Relaxed structures: F-43m GaAs(110) on I4/mmm Ba2ZnN2(101)

5 cells of GaAs(110) on 4 of Ba2ZnN2(101), with [1-12] along [1-1-1]; the film is strained by +2.5% and −2.8% in the plane and +0.1% along its normal. The learned potential PET-MAD placed the film on the substrate, for up to three pairs of terminations. DFT then relaxed up to 6 Å on each side of the interface, with the rest of the substrate held and the rest of the film rigid, and the same atoms of each slab alone.

The interface (60 As, 48 Ba, 60 Ga, 48 N and 24 Zn atoms), relaxed in r2SCAN+rVV10:
240
Lattice="2.0729 6.7816 0 -14.5102 6.7816 0 0 0 61.44" pbc="T T F"
Ba -4.145 2.487 6.955
Ba 0.001 2.487 6.955
Ba -10.363 9.268 6.955
Ba -6.218 9.268 6.955
N -8.291 4.718 8.116
N -4.145 4.718 8.116
N 0.001 4.718 8.116
Zn -12.437 6.517 8.138
Zn -8.291 6.517 8.138
Zn -4.145 6.517 8.138
Zn 0 6.517 8.138
N -10.363 11.5 8.116
N -2.074 1.563 8.421
N -12.438 8.344 8.421
N -8.292 8.344 8.421
N -4.147 8.344 8.421
Ba -6.219 3.998 9.642
Ba -2.073 3.998 9.642
Ba -12.438 10.78 9.642
Ba -8.292 10.78 9.642
Ba 0 0.941 10.789
Ba -10.365 7.723 10.789
Ba -6.219 7.723 10.789
Ba -2.073 7.723 10.789
N -4.151 3.298 11.72
N -0.005 3.298 11.72
N -10.369 10.08 11.72
N -6.224 10.08 11.72
Zn -8.292 5.069 12.165
Zn -4.146 5.069 12.165
Zn 0 5.069 12.165
Zn -10.364 11.851 12.165
N -12.437 6.806 12.723
N -8.292 6.806 12.723
N -4.146 6.806 12.723
N 0 6.806 12.723
Ba -2.073 2.525 13.526
Ba -12.437 9.307 13.526
Ba -8.291 9.307 13.526
Ba -4.146 9.307 13.526
Ba -10.364 6.345 14.752
Ba -6.219 6.345 14.752
Ba -2.073 6.345 14.752
Ba -12.437 13.127 14.752
N -4.146 2.065 15.555
N 0 2.065 15.555
N -10.364 8.846 15.555
N -6.219 8.846 15.555
Zn -4.146 3.802 16.113
Zn 0 3.802 16.113
Zn -10.364 10.583 16.113
Zn -6.219 10.583 16.113
N -8.291 5.539 16.67
N -4.146 5.539 16.67
N 0 5.539 16.67
N -10.364 12.32 16.67
Ba -2.073 1.258 17.473
Ba -12.437 8.04 17.473
Ba -8.292 8.04 17.473
Ba -4.146 8.04 17.473
Ba -10.364 5.078 18.699
Ba -6.219 5.078 18.699
Ba -2.073 5.078 18.699
Ba -12.437 11.86 18.699
N 0 0.797 19.502
N -10.364 7.579 19.502
N -6.219 7.579 19.502
N -2.073 7.579 19.502
Zn -4.146 2.534 20.06
Zn 0 2.534 20.06
Zn -10.364 9.316 20.06
Zn -6.219 9.316 20.06
N -8.292 4.271 20.617
N -4.146 4.271 20.617
N 0 4.271 20.617
N -10.364 11.053 20.617
Ba -12.437 6.773 21.421
Ba -8.292 6.773 21.421
Ba -4.146 6.773 21.421
Ba 0 6.773 21.421
Ba -6.219 3.811 22.647
Ba -2.073 3.811 22.647
Ba -12.437 10.592 22.647
Ba -8.292 10.592 22.647
N -10.364 6.312 23.45
N -6.219 6.312 23.45
N -2.073 6.312 23.45
N -12.437 13.094 23.45
Zn 0 1.267 24.007
Zn -10.364 8.049 24.007
Zn -6.219 8.049 24.007
Zn -2.073 8.049 24.007
N -4.146 3.038 24.428
N 0.006 3.029 24.446
N -6.224 9.815 24.443
N -10.365 9.807 24.462
Ba -8.302 5.449 25.427
Ba -4.141 5.439 25.411
Ba -0.003 5.412 25.431
Ba -10.38 12.206 25.448
Ba -2.054 2.325 26.508
Ba -4.179 9.182 26.515
Ba -12.416 9.14 26.601
Ba -8.32 9.211 26.613
N -2.084 4.739 27.631
N -10.386 4.889 27.731
N -6.269 4.86 27.673
N -12.417 11.57 27.677
N -2.094 8.343 27.925
Zn -2.091 6.552 27.968
Zn -6.228 6.677 28.015
N -6.215 8.481 28.049
Zn -12.447 13.378 28.033
N -0.013 1.609 28.083
Zn -10.365 6.703 28.093
N -10.361 8.507 28.18
Ba -4.163 3.808 29.157
Ba -0.039 3.878 29.247
Ba -8.288 3.991 29.265
Ba -10.398 10.822 29.345
As -11.32 6.629 31.904
As -7.571 8.002 31.868
As 1.52 5.335 32.003
As -3.882 9.424 31.984
As -2.245 4.019 32.052
Ga -13.557 7.137 32.585
Ga -9.824 8.41 32.588
Ga -0.744 5.814 32.668
Ga -6.151 9.754 32.749
Ga -4.523 4.426 32.769
Ga -11.081 5.471 34.096
Ga -7.374 6.885 34.092
Ga -3.611 8.233 34.136
Ga -12.696 10.887 34.132
As 0.405 2.069 34.201
Ga -1.921 2.771 34.154
As -8.746 4.799 34.221
As -1.278 7.537 34.241
As -10.375 10.171 34.174
As -5.035 6.205 34.264
As -2.298 4.106 36.185
Ga -4.629 4.785 36.226
As 1.443 5.445 36.172
Ga -0.881 6.133 36.225
As -11.415 6.793 36.163
Ga -13.732 7.484 36.22
As -7.694 8.169 36.175
Ga -10.018 8.841 36.214
As -3.964 9.538 36.188
Ga -6.296 10.209 36.219
As 0.393 2.087 38.2
Ga -1.925 2.76 38.201
As -8.728 4.8 38.2
Ga -11.046 5.473 38.201
As -4.996 6.156 38.2
Ga -7.315 6.829 38.201
As -1.265 7.513 38.2
Ga -3.583 8.186 38.201
As -10.386 10.225 38.2
Ga -12.704 10.898 38.201
As -2.302 4.122 40.2
Ga -4.62 4.795 40.2
As 1.43 5.478 40.2
Ga -0.889 6.151 40.2
As -11.422 6.835 40.2
Ga -13.741 7.508 40.2
As -7.691 8.191 40.2
Ga -10.009 8.864 40.2
As -3.96 9.547 40.2
Ga -6.278 10.22 40.2
As 0.393 2.087 42.2
Ga -1.925 2.76 42.2
As -8.728 4.8 42.2
Ga -11.046 5.473 42.2
As -4.996 6.156 42.2
Ga -7.315 6.829 42.2
As -1.265 7.513 42.2
Ga -3.583 8.186 42.2
As -10.386 10.225 42.2
Ga -12.704 10.898 42.2
As -2.302 4.122 44.199
Ga -4.62 4.795 44.199
As 1.43 5.478 44.199
Ga -0.889 6.151 44.199
As -11.422 6.835 44.199
Ga -13.741 7.508 44.199
As -7.691 8.191 44.199
Ga -10.009 8.864 44.199
As -3.96 9.547 44.199
Ga -6.278 10.22 44.199
As 0.393 2.087 46.199
Ga -1.925 2.76 46.199
As -8.728 4.8 46.199
Ga -11.046 5.473 46.199
As -4.996 6.156 46.199
Ga -7.315 6.829 46.199
As -1.265 7.513 46.199
Ga -3.583 8.186 46.199
As -10.386 10.225 46.199
Ga -12.704 10.898 46.199
As -2.302 4.122 48.198
Ga -4.62 4.795 48.198
As 1.43 5.478 48.198
Ga -0.889 6.151 48.198
As -11.422 6.835 48.198
Ga -13.741 7.508 48.198
As -7.691 8.191 48.198
Ga -10.009 8.864 48.198
As -3.96 9.547 48.198
Ga -6.278 10.22 48.198
As 0.402 2.065 50.211
Ga -1.921 2.747 50.18
As -8.719 4.778 50.211
Ga -11.042 5.46 50.18
As -4.988 6.134 50.211
Ga -7.311 6.816 50.18
As -1.257 7.49 50.211
Ga -3.579 8.172 50.18
As -10.377 10.203 50.211
Ga -12.7 10.885 50.18
As -2.296 4.134 52.178
As 1.435 5.49 52.178
As -11.417 6.846 52.178
As -7.685 8.203 52.178
As -3.954 9.559 52.178
Ga -4.614 4.814 52.279
Ga -0.883 6.171 52.279
Ga -13.735 7.527 52.279
Ga -10.004 8.883 52.279
Ga -6.272 10.24 52.279
Ga -1.792 2.377 53.759
Ga -7.181 6.446 53.759
Ga -3.45 7.803 53.759
Ga -12.571 10.515 53.759
Ga -8.839 11.872 53.759
As 0.471 1.924 54.433
As -8.65 4.637 54.433
As -4.919 5.993 54.433
As -1.188 7.35 54.433
As -10.308 10.062 54.433

The strained slab of F-43m GaAs(110) alone (60 As and 60 Ga atoms), relaxed in r2SCAN+rVV10:
120
Lattice="2.0729 6.7816 0 -14.5102 6.7816 0 0 0 35.84" pbc="T T F"
As -2.235 3.935 6.691
As 1.496 5.292 6.691
As -11.355 6.649 6.691
As -7.623 8.005 6.691
As -3.892 9.361 6.691
Ga -4.494 4.386 7.369
Ga -0.764 5.742 7.369
Ga -13.615 7.099 7.369
Ga -9.883 8.456 7.369
Ga -6.152 9.812 7.37
Ga -1.936 2.759 8.841
Ga -11.056 5.471 8.841
Ga -7.325 6.828 8.841
Ga -3.594 8.184 8.841
Ga -12.715 10.897 8.841
As 0.389 2.077 8.943
As -8.732 4.79 8.943
As -5.001 6.146 8.943
As -1.27 7.503 8.943
As -10.39 10.215 8.943
As -2.304 4.076 10.902
Ga -4.628 4.76 10.941
As 1.427 5.432 10.903
Ga -0.897 6.117 10.941
As -11.424 6.788 10.903
Ga -13.749 7.473 10.941
As -7.693 8.145 10.903
Ga -10.018 8.829 10.941
As -3.962 9.501 10.902
Ga -6.287 10.185 10.941
As 0.385 2.062 12.921
Ga -1.933 2.735 12.921
As -8.736 4.775 12.921
Ga -11.054 5.448 12.921
As -5.004 6.131 12.921
Ga -7.323 6.804 12.921
As -1.273 7.488 12.921
Ga -3.591 8.161 12.921
As -10.394 10.2 12.921
Ga -12.712 10.873 12.921
As -2.31 4.097 14.92
Ga -4.628 4.77 14.921
As 1.421 5.453 14.92
Ga -0.897 6.126 14.921
As -11.43 6.809 14.92
Ga -13.749 7.483 14.921
As -7.699 8.166 14.92
Ga -10.017 8.839 14.921
As -3.968 9.522 14.92
Ga -6.286 10.195 14.921
As 0.385 2.062 16.92
Ga -1.933 2.735 16.92
As -8.736 4.775 16.92
Ga -11.054 5.448 16.92
As -5.004 6.131 16.92
Ga -7.323 6.804 16.92
As -1.273 7.488 16.92
Ga -3.591 8.161 16.92
As -10.394 10.2 16.92
Ga -12.712 10.873 16.92
As -2.31 4.097 18.919
Ga -4.628 4.77 18.92
As 1.421 5.453 18.919
Ga -0.897 6.126 18.92
As -11.43 6.809 18.919
Ga -13.749 7.483 18.92
As -7.699 8.166 18.919
Ga -10.017 8.839 18.92
As -3.968 9.522 18.919
Ga -6.286 10.195 18.92
As 0.385 2.062 20.919
Ga -1.933 2.735 20.919
As -8.736 4.775 20.919
Ga -11.054 5.448 20.919
As -5.004 6.131 20.919
Ga -7.323 6.804 20.919
As -1.273 7.488 20.919
Ga -3.591 8.161 20.919
As -10.394 10.2 20.919
Ga -12.712 10.873 20.919
As -2.31 4.097 22.918
Ga -4.628 4.77 22.919
As 1.421 5.453 22.918
Ga -0.897 6.126 22.919
As -11.43 6.809 22.918
Ga -13.749 7.483 22.919
As -7.699 8.166 22.918
Ga -10.017 8.839 22.919
As -3.968 9.522 22.918
Ga -6.286 10.195 22.919
As 0.394 2.04 24.931
Ga -1.929 2.722 24.901
As -8.727 4.752 24.931
Ga -11.05 5.435 24.901
As -4.996 6.109 24.931
Ga -7.319 6.791 24.901
As -1.265 7.465 24.931
Ga -3.587 8.147 24.901
As -10.385 10.178 24.931
Ga -12.708 10.86 24.901
As -2.304 4.109 26.898
As 1.427 5.465 26.898
As -11.425 6.821 26.898
As -7.693 8.178 26.898
As -3.962 9.534 26.898
Ga -4.622 4.789 26.999
Ga -0.891 6.146 26.999
Ga -13.743 7.502 26.999
Ga -10.012 8.858 26.999
Ga -6.28 10.214 26.999
Ga -1.8 2.352 28.48
Ga -7.189 6.421 28.48
Ga -3.458 7.778 28.48
Ga -12.579 10.49 28.48
Ga -8.847 11.847 28.48
As 0.463 1.899 29.153
As -8.658 4.612 29.153
As -4.927 5.968 29.153
As -1.196 7.325 29.153
As -10.316 10.037 29.153
